Relaxed surfaces of LaPd2Ge (Pnma)

Miller indices refer to the conventional cell with roughly a = 7.7 Å, b = 7.1 Å, c = 5.8 Å. A slab's termination, or an adsorbate's site, needn't be the most stable one. Unless it was free, the lattice is the bulk crystal's, which may come from another functional.

A (211) slab (16 Ge, 16 La and 32 Pd atoms), relaxed in r2SCAN:
64
Lattice="9.1048 0 0 -1.5537 11.8804 0 0 0 27.3341" pbc="T T F"
Pd 1.715 1.138 8.379
Ge 5.661 10.063 8.365
Ge 1.252 3.653 8.72
La 3.255 8.119 8.695
Pd 7.804 4.313 9.023
Pd -1.066 10.549 9.012
La 4.218 2.214 9.113
Pd 0.804 6.109 9.216
La 8.201 1.301 9.267
La 7.298 7.522 9.438
Ge 1.414 11.137 9.495
Pd 3.871 11.373 9.581
Pd 3.21 4.979 9.783
Pd 0.872 8.815 10.125
Ge 5.69 4.854 10.176
Pd 1.783 2.351 10.937
Pd 5.699 9.793 10.87
Pd 4.575 7.046 11.194
Ge 2.037 6.854 11.291
Pd 3.962 0.779 11.738
Pd 6.292 2.854 11.666
La -0.123 4.518 11.665
Ge 6.548 0.323 11.787
La -0.774 10.775 11.985
La 3.011 9.744 12.289
Pd -0.178 7.789 12.535
La 3.739 4.142 12.634
Ge 6.462 8.148 12.604
Pd 8.575 1.601 12.693
Pd 6.408 5.633 12.759
Ge 2.016 1.532 13.278
Pd 5.663 10.544 13.605
Pd 1.889 6.443 13.729
Ge 7.089 3.574 14.056
Pd 0.529 3.505 14.642
Pd 1.144 11.353 14.575
La 5.365 0.964 14.7
Ge 1.089 8.838 14.73
Pd 7.729 9.197 14.799
La 4.54 7.243 15.045
La -0.78 6.212 15.349
Ge 2.557 4.782 15.548
Pd 5.143 4.327 15.596
La 0.123 0.588 15.669
Pd 2.813 2.252 15.668
Ge 5.514 10.132 16.043
Pd 2.976 9.94 16.14
Pd 7.322 2.755 16.397
Pd 1.852 7.193 16.464
Ge 3.415 0.251 17.158
Pd 6.679 8.171 17.209
Pd 5.895 0.127 17.551
Pd 3.68 5.613 17.753
Ge 6.138 5.849 17.839
La 0.253 9.464 17.896
La 0.903 3.805 18.067
Pd 6.747 10.877 18.118
La 4.887 2.892 18.221
Pd 1.301 0.793 18.311
Pd -0.488 6.438 18.322
Ge 7.853 1.453 18.614
La 4.296 8.867 18.639
Pd 7.389 3.968 18.955
Ge 1.89 6.923 18.969

A (211) slab (24 Ge, 24 La and 48 Pd atoms), relaxed in r2SCAN:
96
Lattice="9.1048 0 0 -1.5537 11.8804 0 0 0 33.2154" pbc="T T F"
Pd 1.721 1.169 8.351
Ge 5.68 10.091 8.404
Ge 1.26 3.689 8.718
La 3.282 8.125 8.721
Pd 7.82 4.381 8.975
Pd -1.047 10.583 9.014
La 4.208 2.249 9.084
Pd 0.836 6.153 9.228
La 8.199 1.341 9.269
La 7.315 7.548 9.438
Ge 1.424 11.189 9.513
Pd 3.902 11.408 9.603
Pd 3.235 5.013 9.77
Pd 0.897 8.852 10.117
Ge 5.72 4.847 10.193
Pd 1.733 2.342 10.922
Pd 5.681 9.773 10.922
Pd 4.611 7.043 11.204
Ge 2.055 6.876 11.329
La -0.174 4.557 11.631
Pd 3.97 0.828 11.704
Pd 6.244 2.839 11.715
Ge 6.578 0.316 11.819
La -0.824 10.781 11.986
La 2.997 9.772 12.271
La 3.676 4.156 12.584
Pd -0.107 7.851 12.556
Ge 6.503 8.102 12.634
Pd 8.578 1.659 12.686
Pd 6.358 5.572 12.845
Ge 2.029 1.513 13.255
Pd 5.566 10.526 13.683
Pd 1.868 6.379 13.778
Ge 7.195 3.499 14.125
La 5.243 1.037 14.628
Pd 0.605 3.616 14.567
Pd 1.017 11.332 14.617
Ge 1.175 8.801 14.729
Pd 7.769 9.291 14.794
La 4.51 7.306 15.021
La -0.801 6.324 15.221
Pd 5.168 4.383 15.452
La -0.001 0.73 15.577
Ge 2.656 4.769 15.603
Pd 2.7 2.228 15.734
Pd 3.223 10.044 15.661
Ge 5.742 10.068 16.161
Pd 7.259 3.027 16.629
Pd 1.846 7.185 16.586
Ge 3.363 0.143 17.054
Pd 6.405 7.984 17.481
Pd 5.881 0.168 17.555
Ge 6.449 5.443 17.613
La 0.001 9.482 17.638
Pd 3.937 5.829 17.764
La 0.801 3.888 17.995
La 4.595 2.906 18.194
Pd 1.336 0.921 18.422
Ge 7.93 1.41 18.487
Pd -0.605 6.596 18.648
La 3.861 9.175 18.587
Pd 6.534 10.76 18.599
Ge 1.91 6.713 19.09
Pd 7.237 3.833 19.437
Pd 1.985 11.566 19.532
Ge 7.076 8.699 19.96
Pd 2.747 4.64 20.371
Pd 0.527 8.553 20.529
Ge 2.602 2.11 20.581
La 5.429 6.056 20.631
Pd 0.107 2.361 20.659
La 6.108 0.439 20.944
La -0.729 11.311 21.23
Ge 2.527 9.895 21.397
Pd 2.861 7.373 21.501
Pd 5.135 9.384 21.511
La 0.174 5.655 21.584
Ge 7.05 3.336 21.887
Pd 4.494 3.168 22.012
Pd 3.424 0.439 22.293
Pd 7.372 7.869 22.293
Ge 3.384 5.365 23.023
Pd 8.208 1.36 23.099
Pd 5.87 5.199 23.446
Pd 3.649 10.684 23.612
Ge 6.127 10.904 23.702
La 1.79 2.664 23.778
La 0.905 8.871 23.947
Pd 8.269 4.059 23.987
La 4.897 7.963 24.132
Pd 1.285 5.831 24.241
Pd -0.507 11.51 24.202
La 5.823 2.087 24.494
Ge 7.845 6.523 24.498
Ge 3.425 0.121 24.812
Pd 7.384 9.043 24.864

A (221) slab (20 Ge, 20 La and 40 Pd atoms), relaxed in r2SCAN:
80
Lattice="10.449 0 0 4.6436 12.8242 0 0 0 26.8602" pbc="T T F"
La 8.577 10.143 7.996
Pd 11.601 9.587 8.131
La 11.332 4.671 8.339
Pd 8.356 5.947 8.448
Ge 6.854 12.697 8.523
Ge 3.567 9.491 8.655
La 13.411 12.618 8.679
Pd 8.795 3.24 8.816
Pd 3.945 4.87 8.824
Ge 6.386 4.041 8.926
Ge 10.237 7.548 8.854
Pd 10.551 12.065 9.012
Pd 5.78 10.525 9.113
Pd 0.706 1.672 9.18
La 5.721 7.158 9.252
Pd 12.946 7.356 9.365
La 3.763 2.241 10.017
Pd 6.785 1.781 10.099
Pd 8.167 11.382 10.53
Pd 8.612 8.283 10.698
Ge 9.314 2.047 10.919
Ge 2.649 5.31 10.934
La 11.274 9.813 10.892
Pd 3.928 10.131 11.081
Pd 5.493 4.846 11.242
La 8.529 5.163 11.217
Pd 11.074 6.774 11.315
Ge 6.521 9.508 11.35
Pd 11.555 3.404 11.391
Ge 10.115 12.747 11.382
La 5.624 12.583 11.705
Pd 12.939 12.739 11.738
Pd 6.747 7.26 12.526
La 3.678 7.668 12.774
Pd 3.55 3.874 12.925
Pd 3.955 0.81 13.137
La 6.588 2.292 13.142
Ge 9.494 7.557 13.121
Pd 9.661 2.725 13.291
Ge 13.246 10.713 13.265
Ge 1.847 2.111 13.595
Pd 5.431 10.099 13.57
Ge 5.599 5.268 13.74
La 8.505 10.532 13.719
Pd 11.138 12.014 13.723
Pd 11.543 8.95 13.935
La 11.415 5.156 14.086
Pd 8.345 5.564 14.335
Pd 2.154 0.085 15.123
La 9.468 0.242 15.155
Ge 4.978 0.078 15.478
Ge 8.572 3.316 15.511
Pd 4.018 6.05 15.545
Pd 3.537 9.42 15.469
La 6.563 7.662 15.643
Pd 9.6 7.978 15.619
Pd 11.165 2.693 15.779
Ge 12.444 7.514 15.926
Ge 5.778 10.777 15.941
La 3.818 3.011 15.969
Pd 6.48 4.541 16.163
Pd 6.926 1.442 16.33
La 11.329 10.583 16.843
Pd 8.308 11.043 16.762
Pd 2.146 5.468 17.495
La 9.371 5.666 17.609
Pd 9.313 2.299 17.747
Pd 14.387 11.152 17.68
Pd 4.542 0.759 17.848
Ge 8.706 8.784 17.934
Ge 4.856 5.276 18.006
Pd 11.148 7.955 18.036
Pd 6.298 9.584 18.044
La 1.681 0.206 18.181
Ge 11.526 3.333 18.205
Ge 8.238 0.127 18.337
Pd 6.736 6.877 18.413
La 3.761 8.153 18.521
Pd 3.492 3.237 18.73
La 6.516 2.681 18.864

A (011) slab (20 Ge, 20 La and 40 Pd atoms), relaxed in r2SCAN:
80
Lattice="7.7885 0 0 0 9.1048 0 0 0 37.2218" pbc="T T F"
La 3.84 1.983 7.962
La 0.054 6.536 7.962
Pd 0.786 3.646 8.715
Pd 3.108 8.199 8.715
Pd 5.751 4.463 8.948
Pd 5.932 9.016 8.948
Ge 6.662 2.204 9.2
Ge 5.021 6.756 9.2
Pd 0.988 0.806 9.363
Pd 2.907 5.358 9.363
Ge 2.563 2.896 10.33
Ge 1.331 7.449 10.33
La 3.761 0.098 11.332
Pd 5.221 2.719 11.272
La 0.134 4.651 11.332
Pd 6.461 7.272 11.272
La 7.666 0.817 12.09
La 4.017 5.369 12.09
Pd 2.607 2.793 12.777
Pd 1.287 7.345 12.777
Ge 4.911 1.862 13.717
Ge 6.772 6.414 13.717
Pd 6.412 3.906 13.835
Pd 5.27 8.458 13.835
Pd 2.558 0.45 14.214
Pd 1.336 5.003 14.214
Ge 0.976 2.48 14.644
Ge 2.918 7.033 14.644
Pd 6.435 1.904 15.762
Pd 5.248 6.456 15.762
La 3.635 3.841 15.905
La 0.259 8.393 15.905
La 4.139 0.018 16.741
La 7.544 4.571 16.741
Pd 1.298 1.979 17.102
Pd 2.596 6.532 17.102
Ge 6.805 1.146 18.186
Ge 4.878 5.698 18.186
Pd 5.253 3.187 18.412
Pd 6.43 7.74 18.412
Pd 2.536 4.364 18.81
Pd 1.359 8.916 18.81
Ge 2.911 1.853 19.035
Ge 0.983 6.405 19.035
Pd 5.192 1.019 20.12
Pd 6.49 5.572 20.12
La 0.245 2.98 20.48
La 3.65 7.533 20.48
La 4.153 3.71 21.317
La 7.53 8.263 21.317
Pd 2.541 1.095 21.46
Pd 1.353 5.647 21.46
Ge 4.87 0.518 22.578
Ge 6.813 5.071 22.578
Pd 6.452 2.548 23.008
Pd 5.231 7.101 23.008
Pd 1.376 3.646 23.387
Pd 2.518 8.198 23.387
Ge 1.016 1.137 23.504
Ge 2.878 5.689 23.504
Pd 6.502 0.206 24.444
Pd 5.181 4.758 24.444
La 3.771 2.182 25.132
La 0.123 6.734 25.132
Pd 1.327 0.279 25.95
La 7.655 2.9 25.89
Pd 2.567 4.832 25.95
La 4.028 7.453 25.89
Ge 6.457 0.103 26.892
Ge 5.225 4.655 26.892
Pd 4.882 2.193 27.859
Pd 6.801 6.745 27.859
Ge 2.767 0.795 28.021
Ge 1.127 5.347 28.021
Pd 2.038 3.088 28.274
Pd 1.857 7.64 28.274
Pd 7.002 3.905 28.507
Pd 4.68 8.457 28.507
La 7.735 1.016 29.26
La 3.948 5.568 29.26

A (201) slab (16 Ge, 16 La and 32 Pd atoms), relaxed in r2SCAN:
64
Lattice="6.9657 0 0 0 14.077 0 0 0 28.2046" pbc="T T F"
Ge 1.741 0.82 8.046
Pd 3.821 2.066 8.11
Pd 6.627 2.066 8.11
La 1.741 4.097 8.437
Pd 0.321 12.972 8.738
Pd 3.162 12.972 8.738
Ge 5.224 11.403 8.866
La 1.741 10.421 8.991
Ge 5.224 3.772 9.409
Ge 1.741 7.255 9.482
La 5.224 8.309 9.459
La 5.224 0.481 10.068
Pd 3.825 5.795 10.133
Pd 6.624 5.795 10.133
Pd 0.347 2.889 10.8
Pd 3.136 2.889 10.8
Pd 3.835 11.291 11.064
Pd 6.613 11.291 11.064
La 1.741 13.502 11.438
Pd 0.35 8.229 11.62
Pd 3.133 8.229 11.62
La 1.741 5.479 12.213
Ge 5.224 6.842 12.228
Ge 1.741 10.309 12.164
La 5.224 3.706 12.721
Ge 1.741 2.314 12.817
Ge 5.224 12.935 12.768
Pd 3.853 0.961 13.284
Pd 6.596 0.961 13.284
La 5.224 9.817 13.36
Pd 0.371 11.946 13.84
Pd 3.112 11.946 13.84
Pd 3.854 6.44 14.365
Pd 6.595 6.44 14.365
La 1.741 8.569 14.845
Pd 0.37 3.348 14.921
Pd 3.113 3.348 14.921
Ge 5.224 1.995 15.387
Ge 1.741 5.451 15.436
La 1.741 0.603 15.484
Ge 5.224 8.077 16.041
Ge 1.741 11.545 15.976
La 5.224 12.907 15.991
Pd 3.833 10.157 16.584
Pd 6.616 10.157 16.584
La 5.224 4.885 16.767
Pd 0.352 7.096 17.141
Pd 3.13 7.096 17.141
Pd 3.83 1.42 17.405
Pd 6.618 1.42 17.405
La 1.741 3.829 18.137
Pd 0.342 12.591 18.072
Pd 3.141 12.591 18.072
La 1.741 10.077 18.745
Ge 5.224 11.132 18.723
Ge 1.741 0.538 18.796
La 5.224 7.965 19.214
Ge 1.741 6.984 19.339
Pd 3.804 5.414 19.467
Pd 6.645 5.414 19.467
La 5.224 0.212 19.768
Pd 0.338 2.243 20.095
Pd 3.145 2.243 20.095
Ge 5.224 3.49 20.159

A (302) slab (24 Ge, 24 La and 48 Pd atoms), relaxed in r2SCAN:
96
Lattice="6.9657 0 0 0 23.4951 0 0 0 28.0755" pbc="T T F"
Pd 3.825 1.714 8.084
Pd 6.623 1.714 8.084
Ge 1.741 0.475 8.232
La 1.741 3.773 8.167
La 5.224 8.348 8.831
Ge 1.741 6.879 8.956
Ge 5.224 3.578 9.138
Pd 0.322 22.116 9.107
Pd 3.161 22.116 9.107
Ge 5.224 20.561 9.431
Pd 3.845 5.65 9.678
Pd 6.604 5.65 9.678
La 1.741 19.615 9.678
Pd 3.873 11.041 10.002
Pd 6.575 11.041 10.002
La 1.741 13.285 10.086
La 5.224 0.369 10.211
La 5.224 17.553 10.463
Ge 1.741 16.535 10.645
Pd 0.345 2.86 10.657
Pd 3.138 2.86 10.657
Pd 0.351 8.184 10.816
Pd 3.132 8.184 10.816
Ge 1.741 10.263 10.995
Ge 5.224 13.023 11.091
Pd 3.824 15.14 11.463
Pd 6.625 15.14 11.463
Ge 5.224 6.944 11.604
Pd 3.838 20.766 11.622
Pd 6.611 20.766 11.622
La 1.741 23.006 11.716
La 1.741 5.549 11.83
La 5.224 10.073 12.391
La 5.224 3.912 12.454
Pd 0.368 12.297 12.557
Pd 3.114 12.297 12.557
Pd 0.353 17.781 12.632
Pd 3.13 17.781 12.632
Ge 1.741 2.525 12.739
Ge 1.741 19.935 12.814
Ge 5.224 22.615 13.093
Pd 3.856 1.279 13.382
Pd 6.592 1.279 13.382
Ge 5.224 16.49 13.378
La 1.741 15.182 13.666
Pd 3.861 6.874 13.794
Pd 6.588 6.874 13.794
La 1.741 9.056 13.963
La 5.224 19.603 14.113
Pd 0.378 21.785 14.281
Pd 3.105 21.785 14.281
La 5.224 13.477 14.409
Pd 0.374 3.884 14.694
Pd 3.109 3.884 14.694
Ge 1.741 12.169 14.697
Ge 1.741 6.044 14.982
Ge 5.224 2.639 15.337
Ge 5.224 8.724 15.262
Pd 3.836 10.877 15.444
Pd 6.613 10.877 15.444
Pd 3.851 16.362 15.519
Pd 6.597 16.362 15.519
La 1.741 1.252 15.621
La 1.741 18.586 15.685
La 5.224 23.11 16.245
La 5.224 5.653 16.36
Pd 0.355 7.892 16.454
Pd 3.128 7.892 16.454
Ge 1.741 21.715 16.471
Pd 0.341 13.518 16.612
Pd 3.142 13.518 16.612
Ge 1.741 15.635 16.985
Ge 5.224 18.396 17.081
Pd 3.834 20.475 17.259
Pd 6.615 20.475 17.259
Pd 3.828 2.304 17.419
Pd 6.621 2.304 17.419
Ge 5.224 12.124 17.43
La 1.741 11.105 17.612
La 1.741 4.794 17.864
La 5.224 15.374 17.989
Pd 0.39 17.618 18.073
Pd 3.093 17.618 18.073
La 5.224 9.044 18.397
Pd 0.362 23.009 18.397
Pd 3.121 23.009 18.397
Ge 1.741 8.097 18.645
Ge 1.741 1.586 18.938
Pd 3.805 6.543 18.969
Pd 6.643 6.543 18.969
Ge 5.224 21.78 19.12
La 1.741 20.31 19.245
Ge 5.224 4.689 19.843
La 5.224 1.391 19.909
Pd 0.342 3.45 19.992
Pd 3.141 3.45 19.992

A (110) slab (8 Ge, 8 La and 16 Pd atoms), relaxed in r2SCAN:
32
Lattice="5.8631 0 0 0 10.449 0 0 0 24.7523" pbc="T T F"
Ge 5.045 0.104 8.014
Pd 3.421 2.004 8.194
La 4.911 4.949 8.336
Pd 5.45 7.913 8.448
La 2.096 9.567 8.423
Pd 2.148 6.443 8.744
Ge 1.987 3.95 9.096
Pd 0.633 1.772 9.184
Ge 3.804 7.727 10.356
Pd 5.504 9.752 10.48
La 3.839 1.932 10.913
Pd 3.502 5.082 10.936
Pd 0.523 3.67 11.185
La 0.874 6.81 11.235
Pd 2.391 9.359 11.71
Ge 0.923 1.053 11.764
Ge 4.94 4.752 12.989
Pd 3.472 6.895 13.042
La 4.989 9.444 13.517
Pd 5.34 2.136 13.567
Pd 2.361 0.723 13.816
La 2.024 3.874 13.839
Pd 0.359 6.502 14.272
Ge 2.059 8.527 14.396
Pd 5.23 4.034 15.568
Ge 3.876 1.855 15.656
Pd 3.716 9.811 16.009
La 3.767 6.687 16.329
Pd 0.414 8.342 16.305
La 0.952 0.857 16.416
Pd 2.442 3.801 16.558
Ge 0.818 5.701 16.738

A (112) slab (20 Ge, 20 La and 40 Pd atoms), relaxed in r2SCAN:
80
Lattice="10.449 0 0 -1.1617 11.9251 0 0 0 28.1272" pbc="T T F"
Pd 5.64 5.682 8.435
Ge 4.462 10.176 8.528
Pd 8.556 2.512 8.589
Pd 6.748 0.502 8.829
Ge 7.364 7.459 8.772
La -0.303 9.789 8.786
La 2.994 7.133 8.929
Ge 6.188 3.208 9.032
La 0.679 3.612 8.969
Pd -0.578 7.078 9.065
La 3.898 0.892 9.202
Pd 7.224 10.066 9.171
Ge 9.553 0.369 9.296
Pd 3.677 3.968 9.35
Pd 8.13 5.036 9.624
Pd 5.373 8.285 10.136
Pd 2.836 9.826 10.448
Pd 1.194 1.002 10.572
Ge -0.242 5.62 11.076
La 5.605 5.376 11.326
Pd 0.986 7.962 11.253
Pd 5.331 2.388 11.369
Ge 2.653 2.906 11.415
La 5.464 11.078 11.441
La 8.44 2.627 11.529
Pd 2.489 5.495 11.534
Ge 0.697 10.511 11.637
Pd 8.534 11.301 11.719
La 8.334 8.219 11.759
Ge 3.581 7.774 11.98
Pd 3.589 0.434 12.227
Pd 0.665 3.75 12.708
Pd 8.621 5.349 13.051
Pd 5.702 8.539 13.27
Ge 5.653 1.242 13.587
La 0.985 0.851 13.743
Pd -0.426 9.725 13.821
Ge 7.418 10.385 13.86
Pd 6.745 3.524 13.967
La 0.81 6.526 13.987
La 2.671 9.92 14.14
Pd 8.347 0.998 14.16
Ge 6.513 6.061 14.267
Pd 3.907 6.722 14.306
La 3.658 3.67 14.384
Ge 9.44 3.279 14.54
Pd 8.229 7.907 14.857
Pd 5.31 11.097 15.077
Pd 3.979 0.771 15.419
Pd 1.055 4.087 15.9
Ge -0.099 8.673 16.147
Pd 5.397 5.146 16.408
La 5.597 8.227 16.368
Ge 2.785 5.935 16.491
La 6.652 1.894 16.598
Pd 0.993 10.951 16.593
Ge 1.99 1.616 16.712
La 8.467 5.369 16.686
Pd 9.761 2.133 16.758
La 8.326 11.07 16.802
Pd 2.496 8.485 16.874
Ge 3.724 10.826 17.051
Pd 3.45 3.519 17.555
Pd 0.646 6.62 17.679
Pd 8.558 8.162 17.991
Pd 5.801 11.411 18.503
Pd 0.967 0.553 18.777
Ge 5.54 4.152 18.832
La 0.746 3.629 18.925
Pd 6.707 6.381 18.957
Ge 8.905 1.313 19.096
Pd 4.06 9.369 19.062
La 3.965 0.91 19.158
La 0.488 9.313 19.198
Pd 8.344 4.019 19.298
La 3.784 6.657 19.341
Ge 6.567 8.987 19.355
Pd 6.536 2.01 19.538
Ge 9.469 6.27 19.599
Pd 8.291 10.764 19.693

A (230) slab (24 Ge, 24 La and 48 Pd atoms), relaxed in r2SCAN:
96
Lattice="5.8631 0 0 0 27.2034 0 0 0 26.8839" pbc="T T F"
La 3.972 2.984 8.004
La 4.823 16.585 8.004
Pd 0.961 12.843 8.405
Pd 1.97 26.445 8.405
Ge 1.046 1.58 8.591
Pd 0.945 4.119 8.633
Pd 3.399 5.752 8.558
Ge 3.839 8.43 8.629
Ge 1.886 15.182 8.591
Pd 1.987 17.721 8.633
Pd 5.396 19.353 8.558
Ge 4.955 22.032 8.629
La 0.904 7.286 8.801
La 2.028 20.887 8.801
Pd 5.571 10.212 8.982
Pd 3.224 23.814 8.982
La 3.79 12.614 9.475
La 5.005 26.216 9.475
Pd 2.255 9.687 10.117
Pd 0.676 23.289 10.117
Pd 2.772 0.975 10.368
Pd 5.317 2.351 10.434
Ge 5.077 5.112 10.368
Pd 0.159 14.577 10.368
Pd 3.478 15.953 10.434
Ge 3.718 18.714 10.368
Ge 0.874 11.887 10.638
Ge 2.057 25.488 10.638
Pd 3.433 7.085 10.944
Pd 5.361 20.687 10.944
La 2.141 4.116 11.201
La 0.791 17.718 11.201
La 4.979 9.514 11.778
La 3.815 23.116 11.778
Pd 0.506 6.512 12.049
Pd 2.426 20.113 12.049
Pd 2.499 11.191 12.401
Pd 5.108 12.689 12.359
Pd 0.433 24.793 12.401
Pd 3.687 26.291 12.359
Ge 3.915 1.755 12.502
Ge 2.044 8.498 12.473
Ge 4.879 15.357 12.502
Ge 0.888 22.1 12.473
Pd 5.377 3.835 12.777
Pd 3.418 17.437 12.777
La 0.971 0.614 12.85
La 1.961 14.216 12.85
La 3.902 6.298 14.034
La 4.892 19.9 14.034
Pd 2.445 3.077 14.107
Pd 0.486 16.679 14.107
Ge 0.984 5.157 14.381
Ge 3.819 12.016 14.411
Ge 1.948 18.759 14.381
Ge 4.975 25.617 14.411
Pd 0.755 7.825 14.525
Pd 3.364 9.323 14.483
Pd 2.176 21.427 14.525
Pd 5.43 22.925 14.483
Pd 3.438 0.4 14.835
Pd 5.357 14.002 14.835
La 0.884 11 15.106
La 2.048 24.601 15.106
La 5.072 2.796 15.683
La 3.722 16.398 15.683
Pd 2.43 13.429 15.94
Pd 0.502 27.03 15.94
Ge 4.989 8.627 16.246
Ge 3.806 22.229 16.246
Ge 2.145 1.8 16.516
Pd 2.385 4.561 16.45
Pd 5.704 5.937 16.516
Ge 0.786 15.401 16.516
Pd 0.546 18.163 16.45
Pd 3.091 19.539 16.516
Pd 3.608 10.827 16.766
Pd 5.187 24.428 16.766
La 2.073 7.899 17.409
La 0.858 21.501 17.409
Pd 0.293 10.302 17.902
Pd 2.639 23.903 17.902
La 4.959 13.228 18.083
La 3.836 26.83 18.083
Pd 0.468 1.16 18.326
Pd 3.876 2.793 18.251
Ge 3.977 5.332 18.293
Ge 2.024 12.083 18.255
Pd 2.464 14.762 18.326
Pd 4.918 16.395 18.251
Ge 4.817 18.934 18.293
Ge 0.908 25.685 18.255
Pd 4.902 7.671 18.479
Pd 3.893 21.272 18.479
La 1.041 3.929 18.88
La 1.891 17.53 18.88

A (103) slab (24 Ge, 24 La and 48 Pd atoms), relaxed in r2SCAN:
96
Lattice="6.9657 0 0 0 24.0898 0 0 0 28.9035" pbc="T T F"
La 1.741 17.895 8.157
Pd 3.884 20.094 8.678
Pd 6.564 20.094 8.678
Ge 5.224 17.955 8.857
Ge 5.224 22.294 9.033
Pd 3.852 15.874 9.23
Pd 6.596 15.874 9.23
La 5.224 13.087 9.747
La 1.741 1.565 9.845
La 1.741 21.468 9.848
Pd 3.877 3.727 10.385
Pd 6.572 3.727 10.385
Ge 1.741 12.178 10.53
Ge 1.741 15.984 10.552
Ge 5.224 1.642 10.746
Ge 5.224 5.937 10.693
Pd 0.361 18.357 10.742
Pd 3.122 18.357 10.742
Pd 3.82 23.548 10.75
Pd 6.628 23.548 10.75
La 1.741 9.196 11.446
La 1.741 5.052 11.598
Pd 0.355 14.165 11.577
Pd 3.128 14.165 11.577
La 5.224 20.424 11.591
La 5.224 16.529 11.821
Pd 3.836 11.412 11.866
Pd 6.612 11.412 11.866
Ge 1.741 23.594 12.263
Pd 0.351 1.803 12.429
Pd 3.132 1.803 12.429
Pd 3.844 7.135 12.481
Pd 6.604 7.135 12.481
Ge 1.741 19.574 12.496
Ge 5.224 9.42 12.559
Ge 5.224 13.555 12.849
La 5.224 3.978 13.273
Pd 0.368 21.748 13.456
Pd 3.115 21.748 13.456
La 5.224 23.995 13.547
La 1.741 16.555 13.667
La 1.741 12.576 13.764
Pd 3.845 18.809 13.794
Pd 6.604 18.809 13.794
Ge 1.741 7.143 13.941
Pd 0.365 9.464 14.137
Pd 3.118 9.464 14.137
Ge 1.741 3.092 14.156
Ge 5.224 20.998 14.747
Pd 3.848 14.626 14.766
Pd 6.601 14.626 14.766
Ge 5.224 16.947 14.962
Pd 0.362 5.281 15.109
Pd 3.121 5.281 15.109
La 5.224 11.514 15.14
La 5.224 7.535 15.237
La 1.741 0.094 15.356
Pd 3.851 2.342 15.448
Pd 6.598 2.342 15.448
La 1.741 20.112 15.631
Ge 1.741 10.535 16.054
Ge 1.741 14.67 16.345
Ge 5.224 4.515 16.407
Pd 0.361 16.955 16.422
Pd 3.121 16.955 16.422
Pd 3.834 22.287 16.474
Pd 6.615 22.287 16.474
Ge 5.224 0.495 16.64
Pd 0.353 12.677 17.038
Pd 3.129 12.677 17.038
La 1.741 7.561 17.083
La 1.741 3.666 17.312
Pd 3.838 9.925 17.326
Pd 6.611 9.925 17.326
La 5.224 19.038 17.305
La 5.224 14.894 17.458
Pd 0.337 0.542 18.154
Pd 3.146 0.542 18.154
Pd 3.844 5.733 18.162
Pd 6.605 5.733 18.162
Ge 1.741 18.153 18.211
Ge 1.741 22.447 18.157
Ge 5.224 8.105 18.351
Ge 5.224 11.912 18.373
Pd 0.394 20.363 18.518
Pd 3.089 20.363 18.518
La 5.224 2.622 19.055
La 5.224 22.525 19.059
La 1.741 11.003 19.157
Pd 0.369 8.216 19.674
Pd 3.113 8.216 19.674
Ge 1.741 1.795 19.87
Ge 1.741 6.135 20.046
Pd 0.402 3.996 20.225
Pd 3.081 3.996 20.225
La 5.224 6.194 20.747

A (100) slab (8 Ge, 8 La and 16 Pd atoms), relaxed in r2SCAN:
32
Lattice="5.8631 0 0 0 6.9657 0 0 0 30.6797" pbc="T T F"
La 1.034 1.741 8.007
Ge 1.865 5.224 8.403
Pd 3.288 0.339 9.085
Pd 3.288 3.144 9.085
Pd 0.609 3.845 10.159
Pd 0.609 6.603 10.159
Ge 4.991 1.741 10.408
La 3.852 5.224 11.073
La 2.057 1.741 11.71
Ge 0.921 5.224 12.428
Pd 5.319 0.363 12.775
Pd 5.319 3.12 12.775
Pd 2.418 3.848 13.989
Pd 2.418 6.601 13.989
Ge 3.86 1.741 14.369
La 4.941 5.224 15.05
La 0.922 1.741 15.629
Ge 2.003 5.224 16.311
Pd 3.446 0.365 16.69
Pd 3.446 3.118 16.69
Pd 0.544 3.846 17.905
Pd 0.544 6.603 17.905
Ge 4.942 1.741 18.251
La 3.806 5.224 18.969
La 2.011 1.741 19.607
Ge 0.873 5.224 20.272
Pd 5.254 0.362 20.521
Pd 5.254 3.121 20.521
Pd 2.575 3.822 21.595
Pd 2.575 6.627 21.595
Ge 3.998 1.741 22.277
La 4.829 5.224 22.672
